Relaxed surfaces of Mg2GaSbN4 (Pmn21)

Miller indices refer to the conventional cell with roughly a = 6.6 Å, b = 5.9 Å, c = 5.4 Å. A slab's termination, or an adsorbate's site, needn't be the most stable one. Unless it was free, the lattice is the bulk crystal's, which may come from another functional.

A (210) slab (8 Ga, 16 Mg, 32 N and 8 Sb atoms), relaxed in r2SCAN:
64
Lattice="5.3396 0 0 0 13.4464 0 0 0 23.9258" pbc="T T F"
N 2.059 1.546 7.224
Sb 0.026 4.954 7.227
N 1.942 11.707 7.214
Mg 0.079 1.595 7.307
Mg 0.046 8.324 7.341
N 2.016 8.262 7.379
N 1.958 5.013 7.458
Ga 0.144 11.689 7.569
N 4.653 13.302 8.031
Mg 2.676 3.223 8.109
N 4.599 6.591 8.069
Ga 2.644 6.692 8.112
Mg 2.661 10.009 8.079
Sb 2.639 13.354 8.052
N 4.751 3.305 8.21
N 4.743 10.066 8.212
Mg 0.013 6.666 10.045
N 2.11 13.335 10.033
Ga 0.051 3.344 10.089
N 1.987 3.364 10.09
N 2.103 6.615 10.063
Sb 0.045 10.063 10.144
N 2.03 10.131 10.12
Mg 0.005 13.422 10.067
Mg 2.677 1.637 10.982
N 4.779 1.725 11.01
N 4.704 4.937 10.965
Sb 2.709 4.969 10.991
Mg 2.671 8.369 10.988
N 4.772 8.398 11.048
Ga 2.698 11.748 10.975
N 4.654 11.702 10.979
Sb 0.039 1.754 12.934
N 2.109 4.998 12.916
Mg 0.007 5.086 12.944
N 1.984 8.468 12.947
Mg 0.001 11.8 12.937
N 2.102 11.771 12.878
N 2.034 1.786 12.96
Ga 0.028 8.422 12.951
Ga 2.721 3.379 13.837
N 4.656 3.359 13.835
N 4.7 10.038 13.806
Sb 2.715 10.107 13.782
Mg 2.683 0.058 13.881
N 4.772 0.108 13.863
Mg 2.675 6.748 13.859
N 4.78 6.835 13.893
N 2.082 3.418 15.716
N 2.073 10.103 15.714
Ga 5.313 0.031 15.814
Mg 0.006 3.5 15.817
Mg 5.331 10.16 15.846
N 1.929 0.132 15.857
Sb 5.308 6.816 15.873
N 1.983 6.868 15.895
Ga 2.814 8.481 16.357
N 4.628 1.71 16.467
N 4.686 11.907 16.547
Mg 2.749 5.128 16.619
Mg 2.716 11.846 16.585
Sb 2.696 1.769 16.699
N 4.729 5.177 16.702
N 4.612 8.462 16.712

A (001) slab (4 Ga, 8 Mg, 16 N and 4 Sb atoms), relaxed in r2SCAN with the first 16 atoms held:
32
Lattice="5.8716 0 0 0 6.55 0 0 0 23.0518" pbc="T T F"
N 3.854 0 9.83
N 3.816 3.275 9.876
N 1.032 1.649 9.955
N 1.032 4.901 9.955
Mg 4.898 1.636 10.523
Mg 4.898 4.914 10.523
Sb 2.009 0 10.552
Ga 1.983 3.275 10.55
N 2.056 0 12.546
N 2.017 3.275 12.5
N 4.84 1.626 12.625
N 4.84 4.924 12.625
Ga 3.889 0 13.22
Mg 0.974 1.639 13.193
Sb 3.863 3.275 13.222
Mg 0.974 4.911 13.193
N 2.005 3.275 7.25
N 4.857 1.622 7.45
N 4.857 4.928 7.45
N 2.074 0 7.587
Mg 0.958 1.654 7.744
Mg 0.958 4.896 7.744
Ga 3.922 0 7.8
Sb 3.85 3.275 7.822
N 3.804 0 15.234
N 3.799 3.275 15.312
N 1.036 1.626 15.382
N 1.036 4.924 15.382
Mg 4.906 1.613 15.542
Mg 4.906 4.937 15.542
Ga 1.916 3.275 15.554
Sb 2.044 0 16.244

A (310) slab (10 Ga, 20 Mg, 40 N and 10 Sb atoms), relaxed in r2SCAN with the first 32 atoms held:
80
Lattice="5.3396 0 0 0 18.7932 0 0 0 24.7122" pbc="T T F"
Ga 2.693 3.645 10.399
N 4.643 3.613 10.387
Ga 0.023 14.007 10.758
N 1.973 14.039 10.77
Mg 2.666 0.341 10.919
N 4.768 0.392 10.949
N 2.098 10.607 11.253
Mg 5.336 10.664 11.264
N 4.689 15.725 11.397
Sb 2.695 15.769 11.413
Sb 0.025 7.386 11.79
N 2.019 7.43 11.806
Mg 2.666 12.491 11.939
N 4.768 12.548 11.95
N 2.098 3.97 12.254
Mg 5.336 4.021 12.284
Ga 2.693 9.148 12.445
N 4.643 9.116 12.433
Ga 0.023 0.717 12.804
N 1.973 0.749 12.816
Mg 2.666 5.845 12.966
N 4.768 5.896 12.995
N 2.098 16.11 13.299
Mg 5.336 16.168 13.31
N 4.689 2.435 13.443
Sb 2.695 2.479 13.459
Sb 0.025 12.89 13.836
N 2.019 12.934 13.853
Mg 2.666 17.994 13.985
N 4.768 18.052 13.997
N 2.098 9.473 14.301
Mg 5.336 9.524 14.33
N 2.012 18.484 7.276
Mg 0.033 18.581 7.259
Sb 0.023 15.197 7.711
Mg 2.733 1.428 7.905
N 4.731 1.564 7.887
N 1.953 15.285 7.911
N 2.052 11.802 8.229
Mg 0.071 11.867 8.293
N 4.592 16.945 8.252
Ga 2.632 17.059 8.291
N 1.949 8.55 8.704
Mg 2.661 13.608 8.836
N 4.739 13.696 8.906
Ga 0.144 8.587 9.017
Mg 0.059 5.165 9.345
N 4.651 10.249 9.27
Sb 2.635 10.306 9.295
N 2.045 5.113 9.423
Sb 0.016 1.882 9.705
N 2.016 1.936 9.749
Mg 2.664 6.974 9.798
N 4.751 7.068 9.882
N 2.093 17.255 10.23
Mg 5.331 17.329 10.227
Ga 2.69 14.647 14.519
N 4.639 14.598 14.499
Ga 5.307 6.126 14.922
N 1.929 6.238 14.944
N 4.755 11.373 15.007
Mg 2.669 11.337 15.065
N 4.645 7.903 15.343
N 2.058 2.764 15.37
Mg 5.313 2.839 15.451
Sb 2.711 7.981 15.486
Mg 2.709 4.622 15.935
N 4.682 4.686 15.884
Sb 5.286 18.317 15.956
N 1.962 18.377 15.986
Ga 2.793 1.242 16.237
N 2.056 14.911 16.366
Mg 5.305 15.02 16.468
N 4.597 1.28 16.553
Ga 0.108 11.91 16.714
N 1.916 11.696 16.939
Mg 2.712 16.753 16.965
N 4.695 16.83 17.03
N 4.569 13.34 17.451
Sb 2.617 13.431 17.69

A (013) slab (12 Ga, 24 Mg, 48 N and 12 Sb atoms), relaxed in r2SCAN with the first 36 atoms held:
96
Lattice="6.55 0 0 0 18.4063 0 0 0 24.54" pbc="T T F"
N 1.649 6.015 10.605
N 4.901 6.015 10.605
Mg 1.636 8.099 10.567
Mg 4.914 8.099 10.567
N 1.626 14.383 10.858
N 4.924 14.383 10.858
Sb 3.275 15.492 11.146
Ga 0 15.466 11.152
N 0 3.277 11.304
N 3.275 3.327 11.337
Sb 0 5.253 11.46
Ga 3.275 5.277 11.45
N 3.275 11.429 11.623
N 0 11.406 11.678
Mg 1.639 12.629 11.983
Mg 4.911 12.629 11.983
N 1.649 0.396 12.308
N 4.901 0.396 12.308
Mg 1.636 2.48 12.27
Mg 4.914 2.48 12.27
N 1.626 8.764 12.562
N 4.924 8.764 12.562
Sb 3.275 9.872 12.849
Ga 0 9.847 12.855
N 0 16.065 13.007
N 3.275 16.115 13.04
Sb 0 18.04 13.163
Ga 3.275 18.065 13.154
N 3.275 5.81 13.326
N 0 5.787 13.381
Mg 1.639 7.01 13.687
Mg 4.911 7.01 13.687
N 1.649 13.183 14.012
N 4.901 13.183 14.012
Mg 1.636 15.267 13.973
Mg 4.914 15.267 13.973
Mg 1.459 0.862 7.366
N 1.622 17.356 7.352
N 1.641 7.298 7.486
N 4.912 7.3 7.483
N 4.895 17.482 7.48
Sb 3.276 8.345 7.806
Ga 0.002 8.026 7.994
N 6.537 14.552 7.984
Sb 6.535 16.488 8.074
Ga 3.258 16.632 8.075
N 3.276 4.268 8.16
N 3.269 14.777 8.342
Mg 4.869 5.428 8.432
N 0.006 4.385 8.51
Mg 1.69 5.429 8.45
Mg 1.623 13.675 8.759
Mg 4.912 13.679 8.783
N 1.663 11.645 8.953
N 4.883 11.645 8.953
N 1.629 1.67 9.163
N 4.957 1.659 9.314
Sb 3.317 2.781 9.378
Ga 6.538 2.759 9.417
N 0 8.921 9.645
N 3.275 8.98 9.691
Ga 3.273 10.949 9.723
Sb 6.548 10.927 9.711
N 3.261 17.126 10.044
N 0.011 17.04 10.054
Mg 4.93 18.245 10.155
Mg 1.615 18.271 10.239
N 1.591 3.125 14.271
N 4.915 3.169 14.551
Ga 0.066 4.331 14.608
Sb 3.19 4.271 14.57
N 0.006 10.452 14.738
N 3.283 10.488 14.756
Sb 0 12.448 14.897
Ga 3.275 12.461 14.921
Mg 4.867 1.224 15.004
N 3.237 0.139 15.084
Mg 1.641 1.31 15.116
N 6.546 0.144 15.155
Mg 1.646 9.607 15.486
Mg 4.92 9.607 15.496
N 1.662 7.605 15.769
N 4.96 7.611 15.799
Ga 6.546 16.803 15.974
N 1.649 15.95 16.061
N 4.887 15.959 16.055
Ga 3.309 6.808 16.205
N 0.102 4.916 16.409
N 3.28 4.945 16.431
Sb 3.264 17.149 16.584
N 3.272 12.962 16.726
Mg 4.98 4.067 16.777
N 6.545 12.995 16.766
Sb 0.074 6.839 16.921
Mg 1.659 14.024 16.87
Mg 4.883 14.029 16.863

A (101) slab (6 Ga, 12 Mg, 24 N and 6 Sb atoms), relaxed in r2SCAN with the first 18 atoms held:
48
Lattice="5.8716 0 0 0 8.4507 0 0 0 26.736" pbc="T T F"
Ga 1.983 2.524 11.299
Ga 3.889 6.749 11.299
N 1.032 4.16 11.865
N 4.84 8.385 11.865
Mg 4.898 3.811 12.314
Mg 0.974 8.037 12.314
N 2.017 1.292 12.81
N 3.854 5.517 12.81
Sb 3.863 0.835 13.37
Sb 2.009 5.061 13.37
N 4.84 2.491 13.949
N 1.032 6.716 13.949
Mg 0.974 2.121 14.38
Mg 4.898 6.347 14.38
N 2.056 3.801 14.915
N 3.816 8.026 14.915
Ga 3.889 3.375 15.437
Ga 1.983 7.6 15.437
Ga 4.97 1.292 7.677
N 4.971 3.143 7.742
N 0.459 8.341 7.656
Mg 1.014 3.172 8.304
Mg 4.871 7.063 8.284
N 3.73 0.26 8.628
N 2.142 4.713 8.622
Sb 1.822 0.078 9.131
Sb 3.887 4.109 9.179
N 1 1.751 9.845
N 4.903 5.762 9.806
Mg 1.071 5.466 10.216
Mg 4.864 1.247 10.348
N 2.021 7.236 10.678
N 3.823 2.911 10.791
N 1.05 0.785 15.939
N 4.83 4.979 15.972
Mg 0.971 4.783 16.369
Mg 4.922 0.432 16.476
N 3.854 2.165 16.97
N 2.079 6.4 17.05
Sb 2.024 1.555 17.537
Sb 3.991 6.005 17.514
N 0.989 3.385 17.946
N 5.042 7.511 17.953
Mg 4.948 3.033 18.438
Mg 1.039 7.484 18.535
Ga 2.253 4.078 18.987
N 3.908 4.683 19.121
N 1.84 0.712 19.227

A (013) slab (12 Ga, 24 Mg, 48 N and 12 Sb atoms), relaxed in r2SCAN with the first 38 atoms held:
96
Lattice="6.55 0 0 0 18.4063 0 0 0 24.2532" pbc="T T F"
Mg 1.639 18.248 10.28
Mg 4.911 18.248 10.28
N 1.649 6.015 10.605
N 4.901 6.015 10.605
Mg 1.636 8.099 10.567
Mg 4.914 8.099 10.567
N 1.626 14.383 10.858
N 4.924 14.383 10.858
Sb 3.275 15.492 11.146
Ga 0 15.466 11.152
N 0 3.277 11.304
N 3.275 3.327 11.337
Sb 0 5.253 11.46
Ga 3.275 5.277 11.45
N 3.275 11.429 11.623
N 0 11.406 11.678
Mg 1.639 12.629 11.983
Mg 4.911 12.629 11.983
N 1.649 0.396 12.308
N 4.901 0.396 12.308
Mg 1.636 2.48 12.27
Mg 4.914 2.48 12.27
N 1.626 8.764 12.562
N 4.924 8.764 12.562
Sb 3.275 9.872 12.849
Ga 0 9.847 12.855
N 0 16.065 13.007
N 3.275 16.115 13.04
Sb 0 18.04 13.163
Ga 3.275 18.065 13.154
N 3.275 5.81 13.326
N 0 5.787 13.381
Mg 1.639 7.01 13.687
Mg 4.911 7.01 13.687
N 1.649 13.183 14.012
N 4.901 13.183 14.012
Mg 1.636 15.267 13.973
Mg 4.914 15.267 13.973
N 1.641 17.429 7.315
N 4.909 17.429 7.315
Mg 1.586 0.953 7.407
Mg 4.964 0.953 7.407
N 1.626 7.245 7.472
N 4.924 7.245 7.472
Sb 3.275 8.243 7.835
N 0 14.593 7.933
Ga 0 8.009 8.002
Sb 0 16.521 8.042
Ga 3.275 16.63 8.029
N 3.275 4.197 8.099
N 0 4.134 8.162
N 3.275 14.782 8.299
Mg 1.621 5.337 8.386
Mg 4.929 5.337 8.386
Mg 1.617 13.698 8.769
Mg 4.933 13.698 8.769
N 1.662 11.659 8.947
N 4.888 11.659 8.947
N 1.639 1.647 9.241
N 4.911 1.647 9.241
Ga 0 2.784 9.441
Sb 3.275 2.806 9.439
N 0 8.924 9.63
N 3.275 8.98 9.666
Sb 0 10.938 9.709
Ga 3.275 10.969 9.713
N 0 17.054 10.025
N 3.275 17.108 10.002
N 1.625 3.145 14.264
N 4.925 3.145 14.264
Ga 0 4.267 14.59
Sb 3.275 4.255 14.601
N 0 10.452 14.739
N 3.275 10.488 14.757
Sb 0 12.445 14.897
Ga 3.275 12.455 14.914
N 0 0.173 15.138
N 3.275 0.175 15.074
Mg 1.659 1.349 15.144
Mg 4.891 1.349 15.144
Mg 1.637 9.592 15.5
Mg 4.913 9.592 15.5
N 1.627 7.603 15.784
N 4.923 7.603 15.784
N 1.652 15.974 16.039
N 4.898 15.974 16.039
Ga 0 16.838 15.962
Ga 3.275 6.786 16.197
N 0 4.861 16.371
N 3.275 4.938 16.459
Sb 3.275 17.179 16.567
N 3.275 12.985 16.711
N 0 13.009 16.764
Sb 0 6.788 16.911
Mg 1.661 14.066 16.863
Mg 4.889 14.066 16.863

A (013) slab (12 Ga, 24 Mg, 48 N and 12 Sb atoms), relaxed in r2SCAN with the first 38 atoms held:
96
Lattice="6.55 0 0 0 18.4063 0 0 0 24.2532" pbc="T T F"
Mg 1.639 18.248 10.28
Mg 4.911 18.248 10.28
N 1.649 6.015 10.605
N 4.901 6.015 10.605
Mg 1.636 8.099 10.567
Mg 4.914 8.099 10.567
N 1.626 14.383 10.858
N 4.924 14.383 10.858
Sb 3.275 15.492 11.146
Ga 0 15.466 11.152
N 0 3.277 11.304
N 3.275 3.327 11.337
Sb 0 5.253 11.46
Ga 3.275 5.277 11.45
N 3.275 11.429 11.623
N 0 11.406 11.678
Mg 1.639 12.629 11.983
Mg 4.911 12.629 11.983
N 1.649 0.396 12.308
N 4.901 0.396 12.308
Mg 1.636 2.48 12.27
Mg 4.914 2.48 12.27
N 1.626 8.764 12.562
N 4.924 8.764 12.562
Sb 3.275 9.872 12.849
Ga 0 9.847 12.855
N 0 16.065 13.007
N 3.275 16.115 13.04
Sb 0 18.04 13.163
Ga 3.275 18.065 13.154
N 3.275 5.81 13.326
N 0 5.787 13.381
Mg 1.639 7.01 13.687
Mg 4.911 7.01 13.687
N 1.649 13.183 14.012
N 4.901 13.183 14.012
Mg 1.636 15.267 13.973
Mg 4.914 15.267 13.973
N 1.644 17.375 7.29
N 4.906 17.375 7.29
Mg 1.616 0.887 7.411
Mg 4.934 0.887 7.411
N 1.637 7.275 7.481
N 4.913 7.275 7.481
Sb 3.275 8.315 7.811
Ga 0 8.013 7.997
N 0 14.569 7.968
Sb 0 16.494 8.041
Ga 3.275 16.589 8.029
N 3.275 4.216 8.092
N 3.275 14.749 8.295
N 0 4.285 8.353
Mg 1.661 5.386 8.406
Mg 4.889 5.386 8.406
Mg 1.625 13.684 8.771
Mg 4.925 13.684 8.771
N 1.662 11.649 8.952
N 4.888 11.649 8.952
N 1.635 1.651 9.214
N 4.915 1.651 9.214
Ga 0 2.787 9.44
Sb 3.275 2.825 9.422
N 0 8.919 9.637
N 3.275 8.981 9.68
Sb 0 10.927 9.712
Ga 3.275 10.954 9.72
N 0 17.053 10.018
N 3.275 17.106 9.993
N 1.625 3.145 14.262
N 4.925 3.145 14.262
Ga 0 4.265 14.591
Sb 3.275 4.255 14.601
N 0 10.453 14.738
N 3.275 10.49 14.759
Sb 0 12.446 14.9
Ga 3.275 12.457 14.91
N 0 0.174 15.136
N 3.275 0.175 15.073
Mg 1.659 1.35 15.145
Mg 4.891 1.35 15.145
Mg 1.636 9.591 15.496
Mg 4.914 9.591 15.496
N 1.628 7.603 15.784
N 4.922 7.603 15.784
N 1.651 15.976 16.039
N 4.899 15.976 16.039
Ga 0 16.84 15.963
Ga 3.275 6.785 16.198
N 0 4.86 16.37
N 3.275 4.935 16.46
Sb 3.275 17.179 16.567
N 3.275 13.019 16.698
N 0 13.007 16.766
Sb 0 6.785 16.909
Mg 1.65 14.066 16.867
Mg 4.9 14.066 16.867

A (212) slab (12 Ga, 24 Mg, 48 N and 12 Sb atoms), relaxed in r2SCAN with the first 40 atoms held:
96
Lattice="8.4507 0 0 -3.3739 12.4512 0 0 0 27.1251" pbc="T T F"
Mg 1.27 1.261 11.504
Ga 2.524 4.362 11.532
Mg 3.811 7.487 11.507
Sb 5.061 10.563 11.542
N 2.95 2.459 11.649
N 5.517 8.636 11.628
N 4.16 5.447 11.75
N -1.735 11.677 11.764
Ga 6.749 2.564 12.166
Mg -0.414 5.651 12.154
Sb 0.835 8.815 12.158
Mg 2.121 11.875 12.151
N -0.066 1.855 13.016
N 1.292 4.831 12.969
N 2.491 8.085 13.03
N 3.801 11.033 13.015
Mg 3.811 1.949 13.458
Sb 5.061 5.025 13.494
Mg -2.104 8.174 13.456
Ga -0.85 11.275 13.484
N 5.517 3.099 13.579
N -0.424 9.372 13.6
N 6.716 6.14 13.715
N 0.786 12.36 13.702
Mg 8.037 0.113 14.105
Sb 0.835 3.277 14.11
Mg 2.121 6.338 14.103
Ga 3.375 9.477 14.117
N -2.082 11.745 14.92
N 2.491 2.548 14.981
N 3.801 5.495 14.967
N 5.011 8.768 14.968
Mg 6.347 2.636 15.408
Ga -0.85 5.737 15.435
Mg 0.438 8.863 15.41
Sb 1.687 11.939 15.446
N 2.143 10.012 15.531
N -0.424 3.834 15.552
N 6.716 0.602 15.667
N 0.786 6.823 15.653
N 1.209 3.139 7.681
Mg 2.832 4.22 8.307
Ga 1.689 1.499 8.479
N 4.556 3.52 8.974
N 3.187 0.564 9.096
N 4.377 7.269 9.172
Sb 0.123 3.604 9.466
Mg 1.291 6.825 9.573
N 3.118 7.85 9.569
Mg 7.146 0.463 9.727
N 0.281 1.614 9.786
N -0.626 7.55 9.75
Ga 2.79 9.717 9.776
N 4.191 10.957 9.791
N 1.647 4.868 9.873
Ga 6.02 8.001 9.869
Sb 4.199 1.999 10.126
Mg 5.351 4.967 10.115
Mg -0.364 11.359 10.23
N 7.17 4.138 10.867
N 1.297 10.319 10.862
N 5.797 1.174 11.044
N 0.001 7.333 11.08
Mg 2.061 0.84 16.132
Ga 3.357 3.976 16.099
Mg 4.652 7.009 16.076
Sb -2.55 10.185 16.063
N 3.788 0.002 16.861
N 4.982 3.25 16.917
N 6.404 6.202 16.894
N -0.89 9.468 16.908
Ga 7.539 0.125 17.419
Mg 0.459 3.386 17.365
Mg 2.978 9.546 17.439
N 2.124 4.548 17.471
N 4.696 10.732 17.543
Sb 1.525 6.477 17.552
N 3.282 7.516 17.579
N 0.638 1.295 17.7
Ga 0.001 10.879 17.942
Mg 4.69 1.492 17.998
Mg -1.22 7.725 18.027
Sb 5.971 4.627 18.079
N 1.612 10.261 18.747
N -0.889 3.831 18.811
N 6.341 0.521 18.949
Ga 4.479 7.08 19.015
Mg 3.172 3.971 19.109
Mg -2.605 10.203 19.21
N 5.801 8.266 19.347
N 3.299 2.016 19.387
N 4.644 5.266 19.41
Sb 1.728 0.897 19.473
Mg 7.514 2.031 19.501
N -1.053 11.459 19.468
Sb 1.912 11.652 20.069

A (102) slab (10 Ga, 20 Mg, 40 N and 10 Sb atoms), relaxed in r2SCAN with the first 32 atoms held:
80
Lattice="5.8716 0 0 0 14.1464 0 0 0 26.0573" pbc="T T F"
Ga 3.889 0.999 10.868
N 4.84 2.729 10.931
Sb 2.009 8.071 10.87
N 1.032 9.824 10.94
N 2.017 4.304 11.438
Mg 0.974 2.527 11.462
Mg 4.898 9.597 11.461
N 3.816 11.359 11.48
Sb 3.863 4.031 12.107
Ga 1.983 11.105 12.105
N 4.84 5.783 12.176
N 1.032 12.835 12.168
N 3.854 0.263 12.674
Mg 0.974 5.556 12.697
N 2.056 7.319 12.716
Mg 4.898 12.633 12.698
Ga 3.889 7.064 13.341
Sb 2.009 14.137 13.343
N 1.032 1.743 13.412
N 4.84 8.794 13.404
Mg 4.898 1.516 13.933
Mg 0.974 8.593 13.935
N 2.017 10.369 13.91
N 3.816 3.278 13.953
Ga 1.983 3.024 14.577
N 1.032 4.754 14.64
Sb 3.863 10.096 14.579
N 4.84 11.849 14.649
N 3.854 6.329 15.146
Mg 4.898 4.552 15.171
Mg 0.974 11.622 15.169
N 2.056 13.384 15.189
N 1.042 0.791 7.162
Sb 3.447 6.421 7.249
N 4.842 7.76 7.318
N 3.861 2.28 7.733
Ga 1.76 13.413 7.657
Mg 5.016 0.743 7.868
Mg 0.789 7.505 7.889
N 2.114 8.941 8
Sb 2.063 2.162 8.376
Ga 3.948 9.105 8.382
N 0.973 3.777 8.537
N 4.914 10.782 8.462
Mg 4.857 3.616 8.897
N 3.742 5.38 8.947
Mg 1.007 10.418 8.892
N 2.05 12.252 8.972
Ga 1.944 5.012 9.64
Sb 3.986 12.036 9.617
N 4.86 13.839 9.658
N 0.994 6.713 9.787
N 2.052 1.215 10.211
Mg 4.864 6.557 10.226
N 3.874 8.339 10.264
Mg 0.968 13.64 10.315
Sb 1.999 6.084 15.78
Ga 3.874 13.146 15.821
N 4.825 0.712 15.902
N 1.043 7.813 15.888
N 2.001 2.308 16.401
N 3.847 9.355 16.401
Mg 0.985 0.496 16.464
Mg 4.903 7.603 16.469
N 4.843 3.77 17.119
Ga 2.056 9.067 17.087
N 1.015 10.705 17.088
Sb 3.835 2.006 17.155
Mg 0.965 3.659 17.476
Mg 4.89 10.702 17.46
N 2.089 5.352 17.698
N 3.78 12.374 17.678
Ga 3.98 5.235 17.988
N 0.822 13.577 18.23
N 5.004 6.682 18.315
Sb 1.921 12 18.365
Mg 4.791 13.819 18.735
Mg 1.075 6.858 18.765
N 2.296 8.48 18.864
N 3.841 1.404 18.989

A (310) slab (10 Ga, 20 Mg, 40 N and 10 Sb atoms), relaxed in r2SCAN with the first 32 atoms held:
80
Lattice="5.3396 0 0 0 18.7932 0 0 0 24.7431" pbc="T T F"
N 4.689 4.718 10.395
Sb 2.695 4.762 10.412
Sb 0.025 15.173 10.789
N 2.019 15.216 10.805
Mg 2.666 1.484 10.938
N 4.768 1.542 10.949
N 2.098 11.756 11.253
Mg 5.336 11.807 11.282
Ga 2.693 16.935 11.444
N 4.643 16.902 11.432
Ga 0.023 8.503 11.803
N 1.973 8.536 11.815
Mg 2.666 13.631 11.964
N 4.768 13.682 11.994
N 2.098 5.103 12.298
Mg 5.336 5.161 12.309
N 4.689 10.222 12.442
Sb 2.695 10.265 12.458
Sb 0.025 1.883 12.835
N 2.019 1.927 12.851
Mg 2.666 6.987 12.984
N 4.768 7.045 12.995
N 2.098 17.26 13.299
Mg 5.336 17.311 13.329
Ga 2.693 3.645 13.49
N 4.643 3.613 13.478
Ga 0.023 14.007 13.849
N 1.973 14.039 13.861
Mg 2.666 0.341 14.011
N 4.768 0.392 14.04
N 2.098 10.607 14.344
Mg 5.336 10.664 14.355
N 2.064 0.821 7.203
Mg 0.07 0.923 7.275
N 1.944 16.366 7.696
Mg 2.71 2.562 7.93
N 4.697 2.627 7.987
Ga 0.141 16.399 8.016
N 4.654 18.054 8.247
Mg 0.049 13.012 8.313
Sb 2.641 18.12 8.292
N 2.02 12.958 8.352
Sb 0.043 9.667 8.771
Mg 2.65 14.798 8.791
N 1.976 9.745 8.943
N 4.737 14.874 8.889
N 2.072 6.238 9.312
N 4.603 11.413 9.318
Ga 2.643 11.523 9.327
Mg 0.085 6.294 9.377
Ga 0.01 3.005 9.703
N 1.963 3.039 9.762
Mg 2.672 8.057 9.875
N 4.754 8.166 9.947
N 2.108 18.376 10.259
Mg 5.333 18.488 10.253
N 4.696 15.707 14.502
Sb 2.71 15.771 14.47
Sb 5.308 7.362 14.949
N 1.984 7.427 14.986
Mg 2.666 12.457 15.043
N 4.757 12.539 15.001
Ga 2.812 9.089 15.236
N 2.073 3.965 15.354
Mg 5.332 4.058 15.408
N 4.626 9.135 15.516
Ga 5.311 0.601 15.96
N 1.931 0.72 15.976
Mg 2.742 5.801 15.952
N 4.725 5.868 16.017
N 4.632 2.377 16.342
N 2.082 16.07 16.38
Sb 2.701 2.465 16.535
Mg 5.337 16.125 16.5
N 1.923 12.953 16.899
Sb 5.307 12.759 16.971
Mg 2.728 17.922 16.977
N 4.701 17.962 16.957
Ga 2.787 14.535 17.268
N 4.593 14.522 17.589

A (011) slab (6 Ga, 12 Mg, 24 N and 6 Sb atoms), relaxed in r2SCAN with the first 18 atoms held:
48
Lattice="6.55 0 0 0 7.9365 0 0 0 26.1712" pbc="T T F"
Mg 1.636 4.31 11.11
Mg 4.914 4.31 11.11
N 1.649 2.445 12.039
N 4.901 2.445 12.039
Ga 0 6.871 12.427
Sb 3.275 6.892 12.411
N 1.626 5.767 12.627
N 4.924 5.767 12.627
Sb 0 2.123 13.139
Ga 3.275 2.141 13.119
N 0 0.272 13.846
N 3.275 0.331 13.854
Mg 1.639 4.666 14.396
Mg 4.911 4.666 14.396
N 0 3.43 14.645
N 3.275 3.427 14.585
Mg 1.636 7.903 15.061
Mg 4.914 7.903 15.061
Mg 3.274 0.598 7.904
N 1.78 6.986 8.236
N 4.77 6.987 8.236
Sb 3.275 3.584 8.284
N 1.754 2.199 8.601
N 4.796 2.199 8.601
Ga 0 2.998 8.699
Sb 0 6.556 9.049
Ga 3.275 6.383 9.325
N 0 4.62 9.758
N 3.275 4.634 10.007
Mg 1.635 1.058 10.436
Mg 4.915 1.057 10.435
N 0 7.761 10.69
N 3.275 7.815 10.679
N 1.669 6.044 15.932
N 4.928 6.074 15.89
Sb 3.282 2.563 16.419
Ga 6.509 2.522 16.451
N 4.907 1.395 16.587
N 1.616 1.419 16.715
Sb 0.016 5.687 16.984
Ga 3.283 5.784 16.96
N 6.182 3.91 17.804
N 3.527 4.018 17.764
Mg 4.895 0.091 18.138
Mg 1.687 7.829 18.286
N 3.391 6.81 18.586
N 6.46 6.844 18.582
Mg 4.734 5.235 19.027

A (101) slab (6 Ga, 12 Mg, 24 N and 6 Sb atoms), relaxed in r2SCAN with the first 20 atoms held:
48
Lattice="5.8716 0 0 0 8.4507 0 0 0 26.2017" pbc="T T F"
Mg 4.898 1.27 10.764
Mg 0.974 5.495 10.764
N 3.816 2.95 11.299
N 2.056 7.175 11.299
Ga 1.983 2.524 11.821
Ga 3.889 6.749 11.821
N 1.032 4.16 12.388
N 4.84 8.385 12.388
Mg 4.898 3.811 12.836
Mg 0.974 8.037 12.836
N 2.017 1.292 13.332
N 3.854 5.517 13.332
Sb 3.863 0.835 13.892
Sb 2.009 5.061 13.892
N 4.84 2.491 14.472
N 1.032 6.716 14.472
Mg 0.974 2.121 14.903
Mg 4.898 6.347 14.903
N 2.056 3.801 15.437
N 3.816 8.026 15.437
N 1.99 1.697 7.253
N 3.882 5.922 7.253
Ga 3.673 1.785 7.913
Ga 2.199 6.01 7.913
N 4.805 3.225 8.322
N 1.067 7.451 8.322
Mg 0.92 2.848 8.578
Mg 4.951 7.074 8.578
N 3.922 0.348 9.183
N 1.95 4.574 9.183
Sb 2.018 0.003 9.746
Sb 3.854 4.228 9.746
N 1.033 1.635 10.35
N 4.838 5.861 10.35
Ga 3.867 3.392 15.932
Ga 2.005 7.618 15.932
N 1.007 0.726 16.587
N 4.864 4.951 16.587
Mg 4.805 0.501 16.984
Mg 1.067 4.726 16.984
N 3.766 2.194 17.476
N 2.105 6.42 17.476
Sb 1.958 1.711 18.198
Sb 3.914 5.936 18.198
N 1 3.37 18.505
N 4.871 7.596 18.505
Mg 4.936 3.352 18.562
Mg 0.936 7.577 18.562
